Relaxed surfaces of Pd5AgP (P4/mmm)

Miller indices refer to the conventional cell with roughly a = 4.0 Å, c = 7.0 Å. A slab's termination, or an adsorbate's site, needn't be the most stable one. Unless it was free, the lattice is the bulk crystal's, which may come from another functional.

A (001) slab (4 Ag, 4 P and 20 Pd atoms), relaxed in RPBE with the first 10 atoms held:
28
Lattice="5.6559 0 0 0 5.6559 0 0 0 26.3668" pbc="T T F"
Pd 0 0 12.124
Ag 2.828 0 12.124
Ag 0 2.828 12.124
Pd 2.828 2.828 12.124
Pd 1.414 1.414 14.242
Pd 4.242 1.414 14.242
Pd 1.414 4.242 14.242
Pd 4.242 4.242 14.242
P 0 0 15.646
P 2.828 2.828 15.646
Pd 1.812 1.016 7.324
Pd 4.64 1.812 7.324
Pd 1.016 3.844 7.324
Pd 3.844 4.64 7.324
P 0 0 8.527
P 2.828 2.828 8.527
Pd 4.135 1.307 9.999
Pd 1.307 1.521 9.999
Pd 4.348 4.135 9.999
Pd 1.521 4.348 9.999
Pd 1.413 1.415 17.04
Pd 4.241 1.413 17.04
Pd 1.415 4.243 17.04
Pd 4.243 4.241 17.04
Pd 0 0 19.069
Pd 2.828 2.828 19.069
Ag 2.828 0 19.173
Ag 0 2.828 19.173

A (001) slab with O added as an adsorbate (4 Ag, 1 O, 4 P and 20 Pd atoms), relaxed in RPBE with the first 20 atoms held:
29
Lattice="5.6559 0 0 0 5.6559 0 0 0 26.3668" pbc="T T F"
Pd 1.812 1.016 6.074
Pd 4.64 1.812 6.074
Pd 1.016 3.844 6.074
Pd 3.844 4.64 6.074
P 0 0 7.277
P 2.828 2.828 7.277
Pd 4.135 1.307 8.749
Pd 1.307 1.521 8.749
Pd 4.348 4.135 8.749
Pd 1.521 4.348 8.749
Pd 0 0 10.874
Ag 2.828 0 10.874
Ag 0 2.828 10.874
Pd 2.828 2.828 10.874
Pd 1.414 1.414 12.992
Pd 4.242 1.414 12.992
Pd 1.414 4.242 12.992
Pd 4.242 4.242 12.992
P 0 0 14.396
P 2.828 2.828 14.396
Pd 1.416 4.244 15.722
Pd 1.414 1.416 15.805
Pd 4.242 1.414 15.808
Pd 4.244 4.242 15.805
Pd 2.673 2.985 17.857
Pd 0.157 5.501 17.857
Ag 3.025 0.197 18.013
Ag 5.461 2.633 18.012
O 1.414 4.242 18.838

A (001) slab with O added as an adsorbate (4 Ag, 1 O, 4 P and 20 Pd atoms), relaxed in RPBE with the first 18 atoms held:
29
Lattice="5.6559 0 0 0 5.6559 0 0 0 26.3668" pbc="T T F"
Ag 2.828 0 5.944
Ag 0 2.828 5.944
Pd 0 0 6.048
Pd 2.828 2.828 6.048
Pd 1.413 1.415 8.076
Pd 4.241 1.413 8.076
Pd 1.415 4.243 8.076
Pd 4.243 4.241 8.076
P 0 0 9.471
P 2.828 2.828 9.471
Pd 1.414 1.414 10.874
Pd 4.242 1.414 10.874
Pd 1.414 4.242 10.874
Pd 4.242 4.242 10.874
Pd 0 0 12.992
Ag 2.828 0 12.992
Ag 0 2.828 12.992
Pd 2.828 2.828 12.992
Pd 4.126 1.298 15.129
Pd 1.522 4.35 15.068
Pd 1.275 1.518 15.168
Pd 4.346 4.103 15.168
P 2.778 2.752 16.534
P 5.58 5.606 16.534
Pd 0.789 3.617 17.602
Pd 1.658 0.825 17.823
Pd 3.653 4.486 17.823
Pd 4.427 1.6 17.954
O 3.188 0.36 19.16

A (001) slab with OH added as an adsorbate (4 Ag, 1 H, 1 O, 4 P and 20 Pd atoms), relaxed in RPBE with the first 18 atoms held:
30
Lattice="5.6559 0 0 0 5.6559 0 0 0 26.3668" pbc="T T F"
Ag 2.828 0 5.944
Ag 0 2.828 5.944
Pd 0 0 6.048
Pd 2.828 2.828 6.048
Pd 1.413 1.415 8.076
Pd 4.241 1.413 8.076
Pd 1.415 4.243 8.076
Pd 4.243 4.241 8.076
P 0 0 9.471
P 2.828 2.828 9.471
Pd 1.414 1.414 10.874
Pd 4.242 1.414 10.874
Pd 1.414 4.242 10.874
Pd 4.242 4.242 10.874
Pd 0 0 12.992
Ag 2.828 0 12.992
Ag 0 2.828 12.992
Pd 2.828 2.828 12.992
Pd 1.296 1.532 15.08
Pd 4.355 4.129 15.069
Pd 4.116 1.291 15.183
Pd 1.537 4.368 15.183
P 5.649 0.006 16.551
P 2.822 2.835 16.551
Pd 1.828 1 17.714
Pd 3.8 4.684 17.702
Pd 4.647 1.857 17.815
Pd 0.971 3.837 17.816
O 0.048 2.779 19.53
H 5.125 3.36 20.053

A (001) slab with OH added as an adsorbate (4 Ag, 1 H, 1 O, 4 P and 20 Pd atoms), relaxed in RPBE with the first 20 atoms held:
30
Lattice="5.6559 0 0 0 5.6559 0 0 0 26.3668" pbc="T T F"
Pd 1.812 1.016 6.074
Pd 4.64 1.812 6.074
Pd 1.016 3.844 6.074
Pd 3.844 4.64 6.074
P 0 0 7.277
P 2.828 2.828 7.277
Pd 4.135 1.307 8.749
Pd 1.307 1.521 8.749
Pd 4.348 4.135 8.749
Pd 1.521 4.348 8.749
Pd 0 0 10.874
Ag 2.828 0 10.874
Ag 0 2.828 10.874
Pd 2.828 2.828 10.874
Pd 1.414 1.414 12.992
Pd 4.242 1.414 12.992
Pd 1.414 4.242 12.992
Pd 4.242 4.242 12.992
P 0 0 14.396
P 2.828 2.828 14.396
Pd 1.413 1.415 15.786
Pd 4.242 1.413 15.823
Pd 1.416 4.244 15.757
Pd 4.244 4.24 15.786
Pd 2.769 2.887 17.834
Pd 0.061 5.595 17.833
Ag 2.932 0.103 17.953
Ag 5.554 2.725 17.953
O 1.418 4.239 19.159
H 1.422 4.235 20.132

A (001) slab with OH added as an adsorbate (4 Ag, 1 H, 1 O, 4 P and 20 Pd atoms), relaxed in RPBE with the first 18 atoms held:
30
Lattice="5.6559 0 0 0 5.6559 0 0 0 26.3668" pbc="T T F"
Ag 2.828 0 5.944
Ag 0 2.828 5.944
Pd 0 0 6.048
Pd 2.828 2.828 6.048
Pd 1.413 1.415 8.076
Pd 4.241 1.413 8.076
Pd 1.415 4.243 8.076
Pd 4.243 4.241 8.076
P 0 0 9.471
P 2.828 2.828 9.471
Pd 1.414 1.414 10.874
Pd 4.242 1.414 10.874
Pd 1.414 4.242 10.874
Pd 4.242 4.242 10.874
Pd 0 0 12.992
Ag 2.828 0 12.992
Ag 0 2.828 12.992
Pd 2.828 2.828 12.992
Pd 4.206 1.409 15.117
Pd 1.409 1.45 15.117
Pd 1.45 4.247 15.117
Pd 4.247 4.206 15.117
P 0 0 16.364
P 2.828 2.828 16.658
Pd 1.565 1.254 17.887
Pd 4.402 1.565 17.887
Pd 1.254 4.091 17.887
Pd 4.091 4.402 17.887
O 0 0 19.266
H 0 0 20.238

A (001) slab with OH added as an adsorbate (4 Ag, 1 H, 1 O, 4 P and 20 Pd atoms), relaxed in RPBE with the first 18 atoms held:
30
Lattice="5.6559 0 0 0 5.6559 0 0 0 26.3668" pbc="T T F"
Ag 2.828 0 5.944
Ag 0 2.828 5.944
Pd 0 0 6.048
Pd 2.828 2.828 6.048
Pd 1.413 1.415 8.076
Pd 4.241 1.413 8.076
Pd 1.415 4.243 8.076
Pd 4.243 4.241 8.076
P 0 0 9.471
P 2.828 2.828 9.471
Pd 1.414 1.414 10.874
Pd 4.242 1.414 10.874
Pd 1.414 4.242 10.874
Pd 4.242 4.242 10.874
Pd 0 0 12.992
Ag 2.828 0 12.992
Ag 0 2.828 12.992
Pd 2.828 2.828 12.992
Pd 4.176 1.332 15.086
Pd 1.331 1.497 15.121
Pd 1.496 4.307 15.086
Pd 4.312 4.172 15.183
P 2.95 2.742 16.556
P 0.086 5.534 16.556
Pd 1.973 0.855 17.699
Pd 4.784 1.629 17.77
Pd 1.198 3.7 17.77
Pd 4.051 4.433 17.924
O 4.04 4.444 19.934
H 3.389 5.095 20.253

A (001) slab (4 Ag, 4 P and 20 Pd atoms), relaxed in RPBE with the first 18 atoms held:
28
Lattice="5.6559 0 0 0 5.6559 0 0 0 26.3668" pbc="T T F"
Ag 2.828 0 5.944
Ag 0 2.828 5.944
Pd 0 0 6.048
Pd 2.828 2.828 6.048
Pd 1.413 1.415 8.076
Pd 4.241 1.413 8.076
Pd 1.415 4.243 8.076
Pd 4.243 4.241 8.076
P 0 0 9.471
P 2.828 2.828 9.471
Pd 1.414 1.414 10.874
Pd 4.242 1.414 10.874
Pd 1.414 4.242 10.874
Pd 4.242 4.242 10.874
Pd 0 0 12.992
Ag 2.828 0 12.992
Ag 0 2.828 12.992
Pd 2.828 2.828 12.992
Pd 4.15 1.321 15.117
Pd 1.322 1.506 15.121
Pd 4.336 4.148 15.123
Pd 1.507 4.334 15.117
P 5.653 0.004 16.592
P 2.824 2.831 16.592
Pd 1.798 1.03 17.807
Pd 4.626 1.808 17.8
Pd 1.021 3.858 17.801
Pd 3.85 4.633 17.806

A (001) slab (4 Ag, 4 P and 20 Pd atoms), relaxed in r2SCAN with the first 10 atoms held:
28
Lattice="5.5597 0 0 0 5.5597 0 0 0 26.1648" pbc="T T F"
P 0 0 10.659
P 2.78 2.78 10.659
Pd 1.39 1.39 12.048
Pd 4.17 1.39 12.048
Pd 1.39 4.17 12.048
Pd 4.17 4.17 12.048
Pd 0 0 14.117
Ag 2.78 0 14.117
Ag 0 2.78 14.117
Pd 2.78 2.78 14.117
Ag 2.781 0.001 7.209
Ag 5.559 2.779 7.209
Pd 2.779 2.781 7.285
Pd 0.001 5.559 7.285
Pd 1.39 1.39 9.279
Pd 4.17 1.391 9.279
Pd 1.39 4.17 9.279
Pd 4.17 4.17 9.279
Pd 1.466 1.313 16.188
Pd 4.246 1.466 16.186
Pd 1.312 4.092 16.189
Pd 4.092 4.246 16.188
P 0.005 0.007 17.656
P 2.787 2.785 17.656
Pd 3.784 1.004 18.85
Pd 1.004 1.791 18.847
Pd 4.571 3.784 18.847
Pd 1.791 4.57 18.845

A (112) slab (5 Ag, 5 P and 25 Pd atoms), relaxed in r2SCAN:
35
Lattice="5.5597 0 0 0 8.8746 0 0 0 23.4935" pbc="T T F"
Pd 1.39 2.882 7.261
Pd 4.17 2.882 7.261
Ag 2.78 5.403 7.349
Pd 0 5.421 7.446
P 2.78 1.022 7.535
Pd 1.397 7.936 7.63
Pd 4.162 7.936 7.63
Pd 1.378 1.171 9.416
Pd 4.181 1.171 9.416
Ag 0 3.657 9.577
Pd 2.78 3.673 9.581
P 0 8.081 9.563
Pd 1.389 6.139 9.775
Pd 4.171 6.139 9.775
Pd 1.389 8.283 11.539
Pd 4.171 8.283 11.539
Pd 0 1.909 11.747
Ag 2.78 1.909 11.747
P 2.78 6.346 11.747
Pd 1.389 4.409 11.954
Pd 4.171 4.409 11.954
Pd 1.389 6.553 13.719
Pd 4.171 6.553 13.719
Pd 2.78 0.144 13.912
Ag 0 0.16 13.917
P 0 4.611 13.931
Pd 1.378 2.646 14.077
Pd 4.181 2.646 14.077
Pd 1.397 4.756 15.864
Pd 4.162 4.756 15.864
P 2.78 2.796 15.959
Pd 0 7.271 16.047
Ag 2.78 7.289 16.145
Pd 1.39 0.936 16.233
Pd 4.17 0.936 16.233

A (100) slab (4 Ag, 4 P and 20 Pd atoms), relaxed in r2SCAN with the first 14 atoms held:
28
Lattice="3.9313 0 0 0 6.9173 0 0 0 28.1595" pbc="T T F"
Pd 0 0 11.131
Pd 1.966 2.07 11.131
P 0 3.459 11.131
Pd 1.966 4.848 11.131
Ag 1.966 0 13.097
Pd 0 2.07 13.097
Pd 0 4.848 13.097
Pd 0 0 15.063
Pd 1.966 2.07 15.063
P 0 3.459 15.063
Pd 1.966 4.848 15.063
Ag 1.966 0 17.028
Pd 0 2.07 17.028
Pd 0 4.848 17.028
Pd 0 0 7.209
Pd 1.966 2.09 7.208
Pd 1.966 4.827 7.208
P 0 3.459 7.29
Ag 1.966 0 9.148
Pd 0 2.05 9.176
Pd 0 4.868 9.176
Pd 0 0 18.983
Pd 1.966 2.074 18.988
P 0 3.459 19.034
Pd 1.966 4.843 18.988
Pd 0 2.06 20.887
Pd 0 4.857 20.887
Ag 1.966 0 20.957

A (101) slab (8 Ag, 8 P and 40 Pd atoms), relaxed in r2SCAN:
56
Lattice="3.9313 0 0 0 15.9127 0 0 0 28.0715" pbc="T T F"
Pd 0 0.109 7.362
Pd 0 5.097 7.95
Pd 0 13.134 8.023
Pd 1.966 1.833 8.289
Pd 1.966 9.893 8.293
Ag 1.966 7.039 8.753
P 0 3.015 8.926
Ag 1.966 14.93 8.897
P 0 11.009 8.963
Pd 1.966 4.256 9.6
Pd 1.966 12.218 9.691
Pd 0 8.783 9.865
Pd 0 0.82 9.982
Pd 0 6.067 10.558
Pd 0 13.98 10.681
Pd 0 3.266 11.284
Pd 0 11.177 11.343
Pd 1.966 7.844 11.576
Pd 1.966 15.758 11.689
P 0 1.065 12.335
Ag 1.966 5.085 12.296
P 0 9.004 12.322
Ag 1.966 12.983 12.388
Pd 1.966 2.303 12.968
Pd 1.966 10.193 13.042
Pd 0 6.859 13.311
Pd 0 14.779 13.376
Pd 0 4.1 13.997
Pd 0 11.999 14.074
Pd 0 1.32 14.696
Pd 0 9.24 14.76
Pd 1.966 5.906 15.03
Pd 1.966 13.796 15.104
Ag 1.966 3.117 15.683
P 0 7.095 15.75
P 0 15.034 15.736
Ag 1.966 11.014 15.775
Pd 1.966 0.342 16.382
Pd 1.966 8.255 16.496
Pd 0 4.922 16.729
Pd 0 12.833 16.788
Pd 0 2.119 17.391
Pd 0 10.032 17.514
Pd 0 15.279 18.089
Pd 0 7.316 18.206
Pd 1.966 3.881 18.38
Pd 1.966 11.843 18.472
P 0 5.091 19.108
P 0 13.084 19.145
Ag 1.966 1.169 19.174
Ag 1.966 9.06 19.319
Pd 1.966 6.206 19.779
Pd 1.966 14.266 19.782
Pd 0 2.965 20.049
Pd 0 11.002 20.121
Pd 0 0.077 20.71

A (111) slab (8 Ag, 8 P and 40 Pd atoms), relaxed in r2SCAN:
56
Lattice="7.9564 0 0 -3.885 10.4186 0 0 0 24.7174" pbc="T T F"
P 2.882 1.084 7.495
Pd 0.825 1.843 8.024
Pd -0.155 4.407 8.117
Pd -1.104 6.981 8.146
Pd -2.049 9.578 8.065
Ag 3.173 10.062 8.397
Pd 6.056 2.267 8.497
Ag 5.072 4.879 8.514
Pd 4.113 7.461 8.569
Pd 4.347 0.099 8.903
Pd 3.321 2.762 8.951
Pd 1.403 7.91 9.005
Pd 2.333 5.338 9.058
P 1.111 3.474 9.764
P -0.737 8.528 9.756
Pd -0.135 1.453 10.538
Pd -1.117 4.034 10.636
Pd -3.044 9.226 10.583
Pd -2.098 6.652 10.677
Ag 5.047 1.888 11.041
Pd 2.177 9.716 11.019
Pd 4.096 4.492 11.12
Ag 3.094 7.083 11.116
Pd 2.292 2.344 11.525
Pd -0.6 10.149 11.476
Pd 1.301 4.94 11.629
Pd 0.356 7.532 11.58
P 1.074 0.404 12.303
P -0.888 5.6 12.415
Pd 6.842 1.063 13.089
Pd 3.902 8.889 13.138
Pd 5.851 3.66 13.192
Pd 4.858 6.273 13.241
Pd 4.047 1.511 13.598
Ag 1.164 9.339 13.601
Ag 3.096 4.115 13.677
Pd 2.081 6.706 13.698
Pd -1.6 9.77 14.04
Pd 1.303 1.969 14.081
Pd -0.655 7.195 14.134
Pd 0.322 4.55 14.18
P -0.925 2.529 14.953
P 4.995 7.893 14.961
Pd 5.81 0.665 15.659
Pd 2.854 8.511 15.713
Pd 4.822 3.241 15.766
Pd 3.796 5.904 15.814
Pd 0.144 8.961 16.148
Ag 3.07 1.124 16.203
Pd 2.087 3.736 16.221
Ag 1.085 6.36 16.321
Pd 0.341 1.597 16.6
Pd -2.595 9.441 16.572
Pd -0.638 4.16 16.693
Pd -1.65 6.843 16.652
P 5.261 4.919 17.223

A (113) slab (12 Ag, 12 P and 60 Pd atoms), relaxed in r2SCAN:
84
Lattice="5.5597 0 0 0 21.6699 0 0 0 25.0483" pbc="T T F"
Pd 0 0.211 7.315
Ag 2.78 0.152 7.272
Pd 1.386 2.524 7.975
Pd 4.174 2.524 7.975
Pd 1.383 13.361 7.963
Pd 4.177 13.361 7.963
P 2.78 4.408 8.261
Pd 1.383 6.259 8.337
Pd 4.176 6.259 8.337
P 0 15.259 8.256
Pd 1.397 17.101 8.307
Pd 4.162 17.101 8.307
Ag 0 19.529 8.833
Ag 2.78 8.677 8.89
Pd 2.78 19.532 8.926
Pd 0 8.658 9.011
Pd 1.382 11.056 9.601
Pd 4.177 11.056 9.601
Pd 1.38 0.264 9.695
Pd 4.18 0.264 9.695
P 2.78 12.967 9.82
P 0 2.228 9.897
Pd 1.379 4.189 10.146
Pd 4.181 4.189 10.146
Pd 1.408 15.009 10.11
Pd 4.152 15.009 10.11
Pd 0 17.428 10.737
Ag 2.78 17.418 10.724
Ag 0 6.575 10.787
Pd 2.78 6.592 10.782
Pd 1.39 19.797 11.436
Pd 4.17 19.797 11.436
Pd 1.393 8.965 11.451
Pd 4.166 8.965 11.451
P 0 10.884 11.59
P 2.78 0.073 11.653
Pd 1.392 2.016 11.85
Pd 4.168 2.016 11.85
Pd 1.385 12.823 11.784
Pd 4.175 12.823 11.784
Pd 0 4.422 12.547
Ag 0 15.238 12.497
Pd 2.78 15.246 12.502
Ag 2.78 4.429 12.551
Pd 1.388 17.651 13.199
Pd 4.172 17.651 13.199
Pd 1.395 6.845 13.264
Pd 4.165 6.845 13.264
P 0 19.594 13.395
P 2.78 8.783 13.458
Pd 1.387 10.702 13.597
Pd 4.173 10.702 13.597
Pd 1.39 21.54 13.613
Pd 4.17 21.54 13.613
Ag 0 2.25 14.324
Pd 2.78 2.239 14.312
Pd 0 13.075 14.266
Ag 2.78 13.092 14.261
Pd 1.372 4.658 14.938
Pd 4.187 4.658 14.938
Pd 1.401 15.479 14.902
Pd 4.159 15.479 14.902
P 0 6.7 15.229
P 2.78 17.439 15.152
Pd 1.397 8.611 15.448
Pd 4.162 8.611 15.448
Pd 1.4 19.403 15.353
Pd 4.16 19.403 15.353
Pd 2.78 11.009 16.038
Pd 0 0.136 16.122
Ag 2.78 0.138 16.215
Ag 0 10.99 16.158
Pd 1.382 2.566 16.741
Pd 4.177 2.566 16.741
Pd 1.396 13.409 16.711
Pd 4.163 13.409 16.711
P 2.78 4.408 16.792
P 0 15.259 16.787
Pd 1.397 6.306 17.085
Pd 4.163 6.306 17.085
Pd 1.394 17.143 17.073
Pd 4.166 17.143 17.073
Pd 2.78 19.456 17.733
Ag 0 19.516 17.776
